Relaxed structures: In0.5625Ga0.4375As/In0.25Al0.75As0.875Sb0.125 on InP(001)

Each layer is strained to the substrate's lattice, and an alloy is one quasirandom cell.

A superlattice of the two layers (Al18As45Ga11In19Sb3), relaxed in r2SCAN:
96
Lattice="8.3226 0 0 0 8.3226 0 0 0 35.0174" pbc="T T T"
In 0.005 0.016 0.738
In 0 4.144 0.671
In 4.166 0.11 0.835
Ga 4.165 4.068 0.807
As 6.185 4.126 2.226
As 2.143 4.185 2.193
As 6.271 0.025 2.388
As 2.058 8.263 2.36
Ga 6.232 6.183 3.644
Ga 6.252 2.134 3.716
Ga 2.094 6.17 3.652
In 2.064 2.124 3.795
As 4.169 6.143 5.033
As 8.318 6.131 5.021
As 4.286 2.173 5.183
As 8.191 2.18 5.213
Ga 4.204 4.204 6.561
Ga 8.28 4.213 6.576
In 4.204 8.275 6.575
In 8.276 8.263 6.595
As 2.086 4.173 7.878
As 6.237 4.275 8.005
As 2.093 0.005 8.087
As 6.223 8.213 8.214
In 6.226 2.142 9.575
In 2.105 2.153 9.567
In 2.104 6.185 9.564
Ga 6.227 6.182 9.568
As 8.216 6.209 10.984
As 0.005 2.095 11.117
As 4.275 6.133 11.062
As 4.166 2.194 11.195
Ga 4.21 4.213 12.6
In 8.28 4.201 12.642
In 4.207 8.278 12.592
In 8.271 8.267 12.6
As 2.199 4.295 14.01
As 2.081 8.179 14.103
As 6.125 4.173 14.157
As 6.234 8.315 14.254
In 2.123 2.103 15.441
Ga 6.187 2.112 15.558
Ga 2.121 6.205 15.556
Ga 6.203 6.213 15.589
As 8.261 2.198 16.875
As 0.01 6.13 16.904
As 4.207 2.072 17.028
As 4.151 6.243 17.019
In 0.008 0.028 18.337
Al 4.154 0.007 18.39
Al 0.011 4.133 18.358
Al 4.146 4.149 18.369
As 6.239 4.05 19.674
As 6.15 0.104 19.798
As 2.082 4.135 19.779
As 2.17 0.023 19.861
Al 2.119 2.096 21.247
Al 6.204 2.121 21.209
Al 2.044 6.227 21.152
In 6.268 6.197 21.154
As 8.306 2.106 22.513
As 0.09 6.221 22.602
As 4.184 2.122 22.705
Sb 4.08 6.222 22.81
In 8.253 0.025 24.103
Al 4.258 0.133 24.189
In 0.015 4.138 24.186
Al 4.162 4.048 24.273
Sb 2.152 0.02 25.738
As 6.172 0.018 25.727
As 2.176 4.133 25.72
As 6.159 4.145 25.703
Al 6.206 2.1 27.098
Al 6.192 6.223 27.083
Al 2.103 2.191 27.184
Al 2.121 6.125 27.169
As 8.305 2.196 28.409
As 8.297 6.134 28.438
As 4.163 2.101 28.546
As 4.178 6.226 28.575
In 0.02 0.033 29.889
Al 4.143 0.022 29.918
Al 4.166 4.145 29.948
Al 8.307 4.133 29.896
As 6.143 0.13 31.325
As 6.255 4.043 31.262
As 2.057 4.144 31.304
As 2.179 0.021 31.414
Al 2.028 6.218 32.692
In 6.294 6.232 32.689
Al 2.104 2.113 32.781
Al 6.211 2.108 32.792
As 8.321 2.061 34.096
As 4.155 2.184 34.226
As 0.096 6.262 34.166
Sb 4.086 6.161 34.306
